Relaxed structures from a DFT study of the reaction Nb-O + H2O → Nb-OH + H-O of one molecule with one Nb-O bond in amorphous Nb2O5

They can include metastable forms, forms that only their symmetry keeps from distorting, and reference structures, such as a clean host or a free molecule. Many lattices were held, and may come from another functional. Learned potentials proposed many of the starting structures, and made any amorphous part.

A cell of the film with the gas or its products, at a minimum along the reaction's path (2 H, 30 Nb and 76 O atoms), relaxed in r2SCAN+rVV10:
108
Lattice="11.3899 -0.5111 0.0413 -0.4884 11.5831 0.5263 0.0426 0.534 10.9137" pbc="T T T"
O 10.053 0.453 0.286
Nb 0.592 8.449 0.718
O 10.068 7.039 0.826
O 3.273 2.188 0.863
O 2.581 4.641 0.904
O 0.867 6.551 0.946
O 7.415 7.266 0.879
O 7.371 0.05 0.953
O -0.023 3.886 1.128
O 8.518 4.799 1.228
Nb 10.426 5.049 1.236
Nb 3.053 6.404 1.237
O 4.871 6.377 1.167
Nb 6.657 5.38 1.266
O 2.562 8.427 1.409
O 5.014 9.661 1.373
Nb 1.683 3.011 1.512
O 5.828 3.786 1.736
Nb 8.935 -0.142 1.833
O 9.016 9.601 1.882
O 5.549 1.22 2.252
O 0.159 9.055 2.481
O 0.789 1.532 2.59
Nb 5.345 10.989 2.746
O 9.037 1.289 3.022
O 3.314 10.777 2.958
O 10.575 5.37 3.063
O 2.821 6.29 3.134
O 2.117 3.639 3.244
O 6.668 5.895 3.171
Nb 5.482 2.784 3.41
O 8.708 7.65 3.36
O 7.105 10.386 3.572
Nb 10.206 8.632 3.822
O 4.601 4.325 4.095
O 9.902 10.5 4.117
Nb 0.423 0.752 4.227
O 7.109 2.816 4.204
O 4.128 1.767 4.415
Nb 2.822 4.962 4.443
Nb 7.372 6.88 4.55
O 5.819 8.255 4.685
O 5.009 10.805 4.72
O 9.93 3.524 4.77
Nb 2.987 10.447 4.759
O 1.045 10.751 4.8
Nb 8.849 2.004 4.93
Nb 10.62 5.313 5.043
O 10.827 7.362 5.035
O 1.061 5.416 5.112
O 3.277 8.696 5.076
O 7.698 0.348 5.207
O 10.367 0.91 5.331
O 8.67 5.797 5.295
O 1.605 1.581 5.467
O 8.185 8.645 5.645
Nb 6.804 10.194 5.572
O 3.703 6.223 5.816
Nb 3.38 1.61 6.21
Nb 4.742 7.769 6.232
O 3.073 3.786 6.309
O 6.445 6.64 6.348
O 5.33 2.085 6.649
O 3.011 11.306 6.593
O 8.154 2.473 6.698
O 5.55 9.57 6.92
O 10.636 5.03 7.031
O 10.268 9.236 7.281
H 1.968 10.292 7.399
O 7.836 10.235 7.515
Nb 8.592 8.319 7.578
O 3.45 8.641 7.622
O 5.554 4.396 7.662
Nb 3.636 5.017 7.655
Nb 6.613 2.517 7.832
O 1.3 9.663 7.79
O 2.01 6.203 7.927
O 8.604 6.396 8.005
O 3.096 1.65 8.148
O 4.77 6.648 8.094
H 3.965 9.253 8.224
O 6.839 0.602 8.3
O 0.068 0.489 8.421
Nb 6.639 5.954 8.398
Nb 9.665 4.596 8.527
O 7.758 4.142 8.621
O 6.935 8.121 8.603
Nb 1.983 7.861 8.703
O 10.295 2.759 8.846
Nb -0.28 10.156 8.924
Nb 6.46 10.329 8.88
O 3.295 4.122 9.213
O 9.322 8.771 9.381
O 0.298 8.243 9.525
O 4.624 9.914 9.503
O 5.47 2.507 9.555
Nb 11.138 1.368 9.736
Nb 3.696 2.285 9.905
O 10.329 5.316 10.023
O 6.453 5.814 10.203
O 3.017 7.63 10.183
O 1.714 10.09 10.326
O 1.311 2.472 10.402
O 7.475 10.2 10.391
O 3.874 0.434 10.543
O 10.747 9.839 10.946
Nb 3.589 10.206 11.077
Nb 8.751 8.965 11.338

A cell of the film after the reaction (2 H, 30 Nb and 76 O atoms), relaxed in r2SCAN+rVV10:
108
Lattice="11.3899 -0.5111 0.0413 -0.4884 11.5831 0.5263 0.0426 0.534 10.9137" pbc="T T T"
O 10.115 0.427 0.313
Nb 8.701 8.409 0.44
Nb 0.602 8.388 0.71
O 10.064 7 0.836
O 3.29 2.179 0.897
O 2.602 4.622 0.95
O 7.419 7.25 0.911
O 7.448 0.032 0.963
O 0.866 6.509 0.984
O -0.02 3.86 1.175
O 8.507 4.767 1.271
Nb 10.406 5.024 1.279
Nb 6.641 5.352 1.313
Nb 3.062 6.387 1.276
O 4.882 6.378 1.252
O 2.554 8.43 1.4
O 5.024 9.69 1.372
Nb 1.682 3.004 1.555
O 5.806 3.771 1.761
Nb 9.002 -0.16 1.864
O 9.05 9.568 1.897
O 5.606 1.22 2.209
O 0.174 9.007 2.484
O 0.829 1.496 2.626
Nb 5.413 10.994 2.735
O 3.35 10.824 2.946
O 9.074 1.283 3.041
O 10.567 5.356 3.101
O 6.688 5.851 3.221
O 2.799 6.297 3.172
O 2.095 3.635 3.28
Nb 5.463 2.73 3.438
O 8.717 7.62 3.38
O 7.162 10.372 3.584
Nb 10.222 8.607 3.813
O 4.587 4.294 4.1
O 9.952 10.482 4.117
O 7.106 2.766 4.224
Nb 0.452 0.739 4.273
O 4.135 1.69 4.377
Nb 2.83 4.959 4.475
Nb 7.382 6.867 4.581
O 5.84 8.244 4.7
Nb 3.042 10.522 4.744
O 5.074 10.822 4.701
O 9.924 3.525 4.812
Nb 8.849 2.005 4.943
O 1.078 10.718 4.906
O 10.859 7.361 5.05
Nb 10.63 5.313 5.088
O 3.333 8.772 5.073
O 7.759 0.325 5.232
O 1.06 5.392 5.15
O 10.405 0.917 5.339
O 8.687 5.808 5.354
O 1.66 1.551 5.501
Nb 6.832 10.18 5.585
O 8.207 8.635 5.657
O 3.697 6.241 5.827
Nb 3.417 1.565 6.273
O 3.084 3.793 6.328
Nb 4.751 7.784 6.257
O 6.454 6.65 6.385
O 5.347 2.133 6.628
O 3.173 11.301 6.621
O 8.151 2.467 6.721
H 0.973 9.621 6.788
O 5.545 9.576 6.92
O 10.638 5.037 7.075
O 10.274 9.193 7.293
H 3.3 9.639 7.413
O 7.831 10.199 7.534
Nb 8.586 8.311 7.593
O 3.394 8.672 7.585
O 5.541 4.415 7.707
Nb 3.631 5.022 7.669
O 1.244 9.669 7.727
Nb 6.615 2.509 7.853
O 2.024 6.224 7.973
O 8.589 6.389 8.064
O 4.745 6.686 8.102
O 3.1 1.647 8.157
O 6.816 0.585 8.288
Nb 6.622 5.968 8.443
O 0.065 0.457 8.464
Nb 9.651 4.584 8.559
O 6.924 8.112 8.637
O 7.742 4.13 8.653
Nb 2.021 7.874 8.765
O 10.285 2.741 8.857
Nb 6.428 10.301 8.903
Nb -0.271 10.118 8.956
O 3.286 4.112 9.226
O 9.326 8.77 9.4
O 0.289 8.159 9.527
O 5.461 2.48 9.582
O 4.648 9.903 9.579
Nb 11.16 1.367 9.745
Nb 3.685 2.301 9.95
O 10.309 5.272 10.07
O 6.423 5.81 10.243
O 3.056 7.551 10.232
O 1.729 9.949 10.195
O 1.334 2.48 10.407
O 7.471 10.181 10.402
O 3.752 0.414 10.524
O 10.786 9.787 10.974
Nb 3.589 10.209 11.082

A cell of the film with the gas or its products, at a minimum along the reaction's path (2 H, 30 Nb and 76 O atoms), relaxed in r2SCAN+rVV10:
108
Lattice="11.51 -0.0138 0.5725 -0.0095 10.7479 0.6406 0.5719 0.6494 11.3502" pbc="T T T"
Nb 3.175 1.699 0.406
O 5.356 5.451 0.664
Nb 2.32 6.762 0.671
O 10.01 1.452 0.753
Nb 5.704 3.347 1.029
O 10.497 5.422 0.95
Nb 10.118 7.361 1.014
O 3.969 7.782 1.347
O 3.746 3.31 1.353
O 7.422 2.644 1.461
O 0.683 7.143 1.616
O 1.806 1.351 1.671
O 8.169 10.607 1.908
O 3.036 5.785 2.043
Nb 8.909 1.733 2.249
O 6.251 7.568 2.473
Nb 6.664 9.534 2.466
Nb 4.856 6.34 2.729
O 5.821 4.55 2.751
O 9.394 3.445 2.943
H 3.321 3.862 2.934
O 9.867 7.681 2.903
O 0.876 9.511 3.084
Nb 0.849 0.668 3.168
O 10.687 0.968 3.179
O 5.446 2.158 3.345
O 5.437 10.43 3.429
O 3.548 4.269 3.809
O 8.212 5.962 3.774
O 2.946 0.412 3.866
O 8.22 1.045 3.888
Nb 11.633 7.889 3.922
O 4.043 7.6 4.049
O 7.818 9.05 3.981
O 0.91 2.256 4.302
Nb 4.614 0.614 4.399
H 2.747 4.328 4.423
Nb 9.071 4.404 4.505
O 1.221 6.971 4.489
Nb 5.525 3.691 4.578
O 10.86 4.811 4.704
O 5.429 5.762 4.726
Nb 8.425 7.534 4.809
O 7.38 3.365 4.975
O 4.207 2.384 5.296
O 10.194 8.219 5.355
O 1.712 4.543 5.474
O 0.428 10.375 5.529
Nb 4.899 7.389 5.711
O 6.43 0.543 5.768
Nb 8.233 1.284 5.795
O 9.711 2.813 5.772
O 4.768 9.399 5.793
O 6.837 7.593 5.877
Nb 11.61 3.409 6.044
O 8.84 5.904 6.2
Nb 1.276 6.209 6.337
O 5.379 3.954 6.618
O 3.288 6.598 6.639
O 4.142 0.572 6.733
O 0.453 7.845 6.762
O 9.33 10.646 6.913
O 0.467 2.668 7.133
Nb 4.426 2.502 7.296
O 11.12 5.253 7.26
Nb 10.894 9.417 7.255
O 7.811 1.991 7.552
Nb 5.42 9.865 7.678
O 2.801 3.174 7.786
O 4.973 7.941 7.792
Nb 9.3 5.909 8.04
O 9.443 8.061 8.166
O 1.646 5.954 8.339
O 7.186 9.611 8.29
O 8.549 4.284 8.446
O 2.498 8.617 8.625
Nb 3.36 6.83 8.738
O 5.528 2.28 8.832
Nb 1.326 2.464 8.887
O 11.549 9.957 8.903
O 4.771 5.569 8.977
O 1.924 0.676 9.107
O 7.695 6.634 9.121
Nb 7.355 2.884 9.153
O 4.858 10.132 9.466
O 10.446 5.986 9.613
Nb 8.23 8.711 9.594
O 11.064 1.534 9.68
Nb 1.371 9.582 9.744
O 0.531 3.868 9.93
Nb 6.066 6.405 10.167
O 8.358 1.943 10.296
O 2.823 2.855 10.287
O 8.963 10.255 10.261
O 6.744 4.448 10.423
O 4.31 7.581 10.364
O 6.597 8.29 10.543
O 2.391 6.127 10.642
Nb 11.922 5.704 10.667
Nb 9.94 0.754 10.85
O 11.987 7.858 10.816
O 2.632 9.238 11.219
Nb 4.859 9.737 11.307
O 9.15 7.981 11.443
O 5.761 2.356 11.615
O 11.154 9.954 11.852
O 4.012 11.228 12.008
O 6.486 10.319 12.058

A cell of the film with the gas or its products, at a minimum along the reaction's path (2 H, 30 Nb and 76 O atoms), relaxed in r2SCAN+rVV10:
108
Lattice="11.51 -0.0138 0.5725 -0.0095 10.7479 0.6406 0.5719 0.6494 11.3502" pbc="T T T"
Nb 3.208 1.592 0.416
O 5.207 1.597 0.42
O 5.367 5.442 0.717
O 10.025 1.432 0.757
O 10.408 5.41 0.942
Nb 2.356 6.519 0.87
Nb 10.075 7.341 1.01
Nb 5.665 3.301 1.093
O 3.706 3.326 1.228
O 1.222 4.444 1.377
O 3.931 7.669 1.422
O 7.434 2.627 1.505
H 2.021 3.909 1.602
O 1.854 1.303 1.694
O 0.739 7.056 1.696
O 8.173 10.58 1.924
H 0.677 4.516 2.185
Nb 8.917 1.717 2.256
O 3.162 5.701 2.401
O 6.369 7.582 2.457
Nb 6.67 9.555 2.516
Nb 4.956 6.356 2.746
O 5.845 4.538 2.793
O 9.48 3.409 2.943
O 9.88 7.639 2.924
O 0.91 9.48 3.059
Nb 0.864 0.62 3.186
O 10.714 0.913 3.175
O 5.424 2.217 3.334
Nb 0.152 7.891 3.396
O 5.491 10.483 3.524
O 8.239 5.878 3.774
O 2.971 0.429 3.917
O 8.267 1.038 3.91
O 4.267 7.788 4.049
O 7.813 9.037 4.066
O 0.93 2.252 4.245
Nb 4.624 0.697 4.442
Nb 9.231 4.382 4.51
O 1.294 7.028 4.543
Nb 5.661 3.717 4.617
O 11.004 4.839 4.599
O 5.073 5.634 4.71
Nb 8.471 7.48 4.759
O 7.461 3.347 4.982
O 4.186 2.563 5.265
O 10.214 8.198 5.345
O 1.797 4.551 5.475
O 0.472 10.329 5.54
Nb 4.906 7.445 5.742
O 6.465 0.652 5.819
Nb 8.295 1.287 5.819
O 9.803 2.864 5.78
O 6.799 7.388 5.792
O 4.817 9.468 5.876
Nb 11.764 3.401 6.069
O 8.947 5.918 6.186
Nb 1.333 6.176 6.357
O 4.169 0.677 6.705
O 5.556 3.953 6.676
O 3.3 6.646 6.678
O 0.4 7.775 6.799
O 9.38 10.642 6.934
O 0.626 2.541 7.088
Nb 4.486 2.571 7.299
O 11.166 5.173 7.251
Nb 10.941 9.392 7.309
O 7.931 1.992 7.59
Nb 5.418 9.921 7.737
O 4.994 8 7.832
O 2.874 3.226 7.851
Nb 9.369 5.919 8.049
O 9.435 8.056 8.185
O 7.192 9.633 8.289
O 1.673 5.93 8.351
O 8.555 4.323 8.45
O 2.511 8.602 8.672
O 5.585 2.254 8.838
Nb 3.375 6.846 8.774
Nb 1.39 2.42 8.904
O 11.59 9.914 8.945
O 4.823 5.588 8.983
O 1.917 0.619 9.193
Nb 7.4 2.892 9.151
O 7.74 6.626 9.19
O 4.794 10.132 9.504
O 10.523 5.933 9.6
Nb 8.222 8.715 9.604
O 11.08 1.54 9.664
O 0.584 3.835 9.917
Nb 1.4 9.52 9.859
Nb 6.094 6.375 10.204
O 8.375 1.958 10.328
O 2.863 2.763 10.294
O 8.954 10.259 10.277
O 4.348 7.534 10.448
O 6.721 4.394 10.488
O 6.586 8.301 10.546
O 2.423 6.185 10.572
Nb 11.96 5.667 10.725
Nb 9.964 0.761 10.839
O 11.93 7.82 10.832
O 2.603 9.03 11.292
Nb 4.827 9.609 11.329
O 9.107 7.989 11.458
O 11.151 9.937 11.87
O 3.957 11.11 11.999
O 6.401 10.254 12.145

A cell of the film with the gas or its products, at a minimum along the reaction's path (2 H, 30 Nb and 76 O atoms), relaxed in r2SCAN+rVV10:
108
Lattice="11.51 -0.0138 0.5725 -0.0095 10.7479 0.6406 0.5719 0.6494 11.3502" pbc="T T T"
Nb 3.198 1.637 0.374
O 9.992 1.412 0.742
O 5.328 5.412 0.677
Nb 2.307 6.678 0.656
O 10.492 5.381 0.944
Nb 5.69 3.294 1.006
Nb 10.124 7.328 0.986
O 3.787 3.242 1.317
O 3.942 7.677 1.351
O 7.398 2.527 1.453
O 0.689 7.072 1.616
O 1.833 1.288 1.654
O 8.182 10.507 1.896
O 2.987 5.654 2.022
Nb 8.89 1.68 2.248
Nb 6.637 9.471 2.489
O 6.133 7.568 2.582
O 5.954 4.523 2.732
Nb 4.827 6.17 2.689
O 9.897 7.736 2.838
O 9.369 3.399 2.925
O 0.873 9.466 3.029
Nb 0.852 0.637 3.145
O 10.687 0.911 3.157
O 5.446 2.143 3.374
O 5.439 10.419 3.444
H 2.985 4.375 3.783
O 8.293 6.002 3.751
O 2.947 0.336 3.86
O 8.208 1.006 3.898
Nb 11.622 7.864 3.891
O 3.832 4.768 4.049
O 7.813 9.003 4.003
O 3.896 7.505 4.082
H 2.909 7.432 4.16
O 0.897 2.2 4.291
Nb 4.599 0.612 4.407
Nb 9.027 4.389 4.471
O 1.309 7.002 4.46
Nb 5.471 3.698 4.562
O 10.838 4.778 4.707
O 5.695 5.948 4.738
Nb 8.399 7.518 4.889
O 7.374 3.396 4.962
O 4.081 2.421 5.227
O 10.195 8.147 5.35
O 1.667 4.524 5.444
O 0.425 10.31 5.488
O 6.418 0.541 5.779
Nb 8.261 1.262 5.798
O 9.693 2.769 5.753
Nb 5.001 7.375 5.799
O 4.791 9.338 5.781
Nb 11.603 3.39 6.007
O 6.925 7.722 6.086
O 8.776 5.828 6.206
Nb 1.284 6.148 6.33
O 5.384 3.919 6.58
O 3.325 6.587 6.636
O 4.138 0.549 6.662
O 0.465 7.806 6.733
O 9.336 10.605 6.898
O 0.443 2.672 7.127
Nb 4.393 2.477 7.239
O 11.091 5.257 7.247
Nb 10.908 9.364 7.241
O 7.82 1.938 7.572
Nb 5.447 9.851 7.681
O 2.79 3.151 7.774
O 5.021 7.891 7.816
Nb 9.274 5.841 8.034
O 9.443 8.016 8.162
O 1.643 5.895 8.308
O 7.192 9.621 8.322
O 8.53 4.222 8.462
O 2.506 8.564 8.625
Nb 3.349 6.79 8.724
O 5.502 2.24 8.77
Nb 1.301 2.427 8.866
O 11.572 9.912 8.882
O 4.78 5.533 8.963
O 1.93 0.633 9.076
O 7.683 6.593 9.113
Nb 7.327 2.815 9.159
O 4.841 10.094 9.448
O 10.422 5.92 9.617
Nb 8.244 8.667 9.592
O 11.063 1.491 9.677
Nb 1.371 9.552 9.746
O 0.543 3.824 9.934
Nb 6.06 6.363 10.155
O 8.987 10.207 10.242
O 8.35 1.877 10.291
O 2.828 2.79 10.272
O 6.742 4.423 10.426
O 4.307 7.534 10.358
O 6.589 8.247 10.533
O 2.396 6.068 10.602
Nb 11.903 5.662 10.657
O 11.991 7.798 10.792
Nb 9.93 0.711 10.856
O 2.626 9.171 11.217
Nb 4.852 9.647 11.299
O 9.141 7.944 11.43
O 5.789 2.3 11.534
O 11.188 9.91 11.801
O 4.021 11.152 11.99
O 6.464 10.235 12.074

A cell of the film after the reaction (2 H, 30 Nb and 76 O atoms), relaxed in r2SCAN+rVV10:
108
Lattice="11.51 -0.0138 0.5725 -0.0095 10.7479 0.6406 0.5719 0.6494 11.3502" pbc="T T T"
Nb 3.264 1.593 0.278
O 5.35 5.401 0.69
Nb 2.284 6.674 0.684
O 9.963 1.408 0.761
O 10.48 5.384 0.936
Nb 5.77 3.352 0.971
Nb 10.115 7.33 0.973
O 3.965 3.035 1.418
O 3.909 7.702 1.414
O 7.34 2.441 1.461
O 1.868 1.284 1.576
O 0.67 7.063 1.63
O 8.189 10.456 1.945
O 3.034 5.594 1.952
Nb 8.87 1.613 2.335
O 6.181 7.495 2.448
Nb 6.647 9.415 2.469
Nb 4.846 6.167 2.683
O 5.975 4.497 2.753
O 9.881 7.803 2.789
O 9.284 3.369 2.933
O 0.926 9.456 3.036
Nb 0.901 0.638 3.071
O 10.714 0.908 3.114
O 5.393 10.332 3.4
O 5.572 2.018 3.474
O 2.953 0.267 3.809
O 8.329 6.014 3.805
H 3.524 8.337 3.776
Nb 11.575 7.889 3.893
O 8.254 0.97 3.973
O 3.885 4.7 4.004
O 3.945 7.514 4.076
O 7.682 8.889 4.063
O 0.93 2.182 4.254
Nb 4.6 0.554 4.406
H 2.96 4.62 4.36
Nb 5.463 3.617 4.534
Nb 9.016 4.37 4.498
O 1.144 6.951 4.461
O 10.842 4.727 4.673
O 5.724 6.033 4.724
O 7.382 3.374 5.019
Nb 8.347 7.482 5.019
O 4.013 2.372 5.17
O 1.708 4.541 5.395
O 10.135 8.185 5.364
O 0.4 10.33 5.452
O 6.386 0.565 5.819
O 9.71 2.778 5.787
Nb 5.004 7.359 5.842
O 4.811 9.307 5.78
Nb 8.239 1.325 5.946
Nb 11.647 3.384 5.955
O 8.77 5.767 6.245
Nb 1.235 6.177 6.328
O 6.922 7.692 6.26
O 5.322 3.89 6.518
O 4.074 0.493 6.619
O 3.338 6.567 6.657
O 0.492 7.844 6.737
O 9.343 10.664 7.002
O 0.453 2.673 7.098
Nb 4.341 2.431 7.166
O 11.106 5.249 7.233
Nb 10.91 9.416 7.237
O 7.805 1.941 7.669
Nb 5.435 9.854 7.699
O 2.778 3.157 7.76
O 4.997 7.906 7.872
Nb 9.216 5.76 8.091
O 9.472 8.051 8.178
O 1.632 5.908 8.315
O 7.176 9.66 8.356
O 8.464 4.174 8.52
O 5.472 2.126 8.635
Nb 3.334 6.804 8.736
O 2.501 8.55 8.664
Nb 1.29 2.443 8.837
O 11.63 9.944 8.869
O 4.794 5.542 9.009
O 1.931 0.663 9.104
O 7.669 6.635 9.059
Nb 7.183 2.788 9.339
O 4.797 10.093 9.452
O 10.409 5.895 9.613
Nb 8.287 8.703 9.573
O 11.051 1.512 9.661
Nb 1.364 9.578 9.778
O 0.556 3.829 9.933
Nb 6.072 6.405 10.148
O 9.023 10.228 10.231
O 8.353 1.863 10.32
O 2.857 2.836 10.254
O 6.894 4.546 10.441
O 4.311 7.54 10.408
O 6.583 8.272 10.53
O 2.387 6.083 10.604
Nb 11.907 5.668 10.654
O 11.987 7.804 10.787
Nb 9.956 0.739 10.873
O 5.852 2.488 11.105
O 2.643 9.189 11.232
Nb 4.887 9.576 11.278
O 9.134 7.953 11.403
O 11.218 9.924 11.786
O 4.101 11.154 11.965
O 6.478 10.235 12.051

A cell of the film with the gas or its products, at a minimum along the reaction's path (2 H, 30 Nb and 76 O atoms), relaxed in r2SCAN+rVV10:
108
Lattice="11.7496 0.6329 -0.6674 0.645 11.8443 -0.1247 -0.666 -0.1258 11.2873" pbc="T T T"
Nb 10.337 3.887 0.139
O 1.852 0.978 0.151
O 3.106 9.502 0.236
Nb 11.383 10.824 0.222
Nb 5.375 5.526 0.38
Nb 6.39 11.947 0.395
O 4.565 1.573 0.557
O 11.227 2.205 0.609
O 11.743 6.802 0.556
O 8.989 5.086 0.772
O 7.938 10.519 0.881
O 3.908 4.295 0.99
Nb 8.571 8.726 1.139
O 10.012 12.114 1.142
O 10.521 9.421 1.224
O 4.443 6.889 1.265
Nb 3.051 8.171 1.442
O 6.606 4.84 1.514
O 7.261 7.522 1.631
O 5.375 10.884 1.591
Nb 3.655 2.664 1.812
O 1.129 10.876 1.811
Nb 1.044 0.875 1.968
O 11.058 4.249 1.972
O 1.808 2.918 2.085
O 6.766 0.867 2.21
Nb 8.163 5.855 2.35
O 9.626 7.272 2.298
Nb 11.657 7.58 2.359
O 1.454 7.933 2.437
Nb 8.817 11.64 2.466
O 2.973 0.664 2.672
O 3.894 9.107 2.881
O 8.446 9.793 3.204
O 4.688 2.869 3.335
Nb 4.434 10.852 3.26
H 11.228 10.49 3.437
O 10.886 11.414 3.441
O 8.975 4.864 3.713
O 0.582 1.485 3.764
O 6.779 6.223 3.769
Nb 0.595 3.381 3.93
O 0.575 5.525 3.872
O 11.501 8.75 3.998
O 5.96 10.678 4.258
H 11.14 11.756 4.317
O 8.53 12.055 4.453
O 2.454 3.742 4.646
O 2.928 10.835 4.646
O 11.284 3.994 4.825
Nb 7.694 9.985 5.024
Nb 4.153 3.222 5.176
O 7.18 8.329 5.428
Nb 9.505 4.206 5.497
O 5.222 4.768 5.452
Nb 6.273 6.357 5.522
O 3.631 1.348 5.58
O 8.776 2.541 5.629
O 4.718 7.421 5.74
O 5.99 2.267 5.762
Nb 11.222 9.166 5.833
O 9.558 9.906 5.869
Nb 7.351 1.211 6.138
O 8.15 5.706 6.116
O 10.569 7.338 6.19
O 0.567 10.172 6.33
Nb 2.453 10.51 6.372
O 7.176 11.211 6.494
O 2.889 8.735 6.73
O 3.65 3.243 7.18
O 10.159 4.711 7.175
O 4.276 10.982 7.191
O 1.563 0.442 7.428
Nb 3.418 1.201 7.452
Nb 9.483 6.547 7.492
Nb 4.169 7.538 7.625
O 5.931 6.433 7.671
O 7.9 1.399 7.945
O 3.29 5.831 7.855
O 8.26 7.923 7.876
O 0.425 8.334 8.235
O 5.042 0.904 8.288
O 5.613 8.826 8.321
Nb 6.042 10.727 8.355
O 11.168 1.978 8.58
Nb 3.002 4.191 8.804
O 10.74 6.987 8.947
O 2.441 2.137 9.039
O 7.708 10.958 9.039
O 8.262 5.69 9.081
Nb 7.066 7.025 9.181
O 3.115 8.088 9.203
O 1.644 10.626 9.225
Nb 0.997 0.766 9.536
O 1.449 4.667 9.708
Nb 1.468 8.832 9.728
Nb 7.97 0.939 9.774
O 4.348 4.287 10.001
O 10.136 11.762 10.013
O 5.211 10.944 10.085
O 11.592 9.661 10.28
O 8.551 2.67 10.355
O 10.952 4.504 10.351
O 5.66 6.487 10.425
O 7.883 8.143 10.648
Nb 0.11 5.636 10.838
O 6.466 0.994 10.85
O 1.438 7.009 11.113

A cell of the film with the gas or its products, at a minimum along the reaction's path (2 H, 30 Nb and 76 O atoms), relaxed in r2SCAN+rVV10:
108
Lattice="11.7496 0.6329 -0.6674 0.645 11.8443 -0.1247 -0.666 -0.1258 11.2873" pbc="T T T"
O 1.959 0.906 0.125
Nb 10.331 3.842 0.112
O 3.15 9.429 0.171
Nb 11.454 10.685 0.275
Nb 5.349 5.482 0.371
Nb 6.448 11.916 0.413
O 11.263 2.124 0.519
O 4.644 1.562 0.62
O 11.778 6.654 0.55
O 8.992 5.07 0.752
O 7.983 10.541 0.874
O 3.849 4.254 0.951
Nb 8.597 8.764 1.14
O 10.589 9.192 1.107
O 4.435 6.844 1.282
Nb 3.041 8.122 1.4
O 6.595 4.819 1.489
O 10.266 11.813 1.474
O 5.421 10.874 1.582
O 7.299 7.56 1.699
Nb 3.639 2.631 1.806
O 1.238 10.778 1.793
Nb 1.062 0.802 1.897
O 10.99 4.098 1.964
O 1.775 2.825 2.109
O 6.867 0.936 2.177
Nb 8.166 5.836 2.329
O 9.642 7.218 2.324
Nb 11.654 7.475 2.341
O 1.448 7.846 2.397
O 2.984 0.611 2.684
Nb 8.875 11.793 2.679
O 3.865 9.093 2.834
O 8.587 9.903 3.215
O 4.656 2.897 3.319
Nb 4.433 10.805 3.265
H 10.664 1.325 3.469
O 0.478 1.329 3.715
O 8.921 4.809 3.698
O 6.733 6.152 3.748
O 9.766 1.055 3.804
O 0.526 5.371 3.842
Nb 0.522 3.261 3.941
O 11.55 8.593 3.998
O 5.984 10.569 4.222
H 9.524 1.506 4.647
O 8.287 12.043 4.647
O 2.359 3.6 4.683
O 3.034 10.772 4.729
O 11.158 3.788 4.785
Nb 7.721 9.917 5.014
Nb 4.135 3.276 5.16
O 7.261 8.222 5.337
O 5.033 4.884 5.379
O 3.674 1.293 5.548
Nb 9.386 4.126 5.501
Nb 6.287 6.363 5.499
O 5.958 2.426 5.74
O 8.603 2.506 5.693
O 4.779 7.492 5.792
Nb 11.247 9.13 5.756
O 9.582 9.878 5.806
O 8.091 5.646 6.119
O 10.535 7.319 6.206
O 0.609 10.107 6.265
Nb 7.004 1.111 6.359
Nb 2.451 10.472 6.433
O 7.118 10.946 6.557
O 2.946 8.729 6.833
O 10.128 4.664 7.14
O 3.674 3.207 7.15
O 4.338 10.97 7.323
O 1.647 0.452 7.366
Nb 3.536 1.157 7.375
Nb 9.491 6.493 7.494
O 5.915 6.35 7.693
Nb 4.182 7.426 7.657
O 3.255 5.752 7.797
O 5.374 0.925 7.89
O 8.053 1.305 7.91
O 8.235 7.857 7.865
O 0.467 8.268 8.175
O 5.657 8.732 8.441
Nb 6.069 10.587 8.371
Nb 3.013 4.114 8.79
O 10.746 6.929 8.945
O 2.602 2.042 9.041
O 8.277 5.641 9.103
O 1.762 10.547 9.095
O 7.721 10.918 9.077
O -0.443 1.267 9.229
Nb 7.076 6.972 9.204
O 3.15 7.941 9.247
Nb 1.132 0.68 9.502
O 1.448 4.559 9.676
Nb 1.5 8.76 9.662
Nb 7.985 0.877 9.758
O 4.362 4.253 9.975
O 5.209 11.101 10.018
O 10.076 11.69 10.196
O 8.566 2.623 10.332
O 10.949 4.42 10.306
O 5.655 6.443 10.448
O 7.846 8.113 10.661
O 6.517 1.005 10.84
Nb 0.126 5.551 10.82
O -0.077 9.011 10.885
O 1.439 6.928 11.087
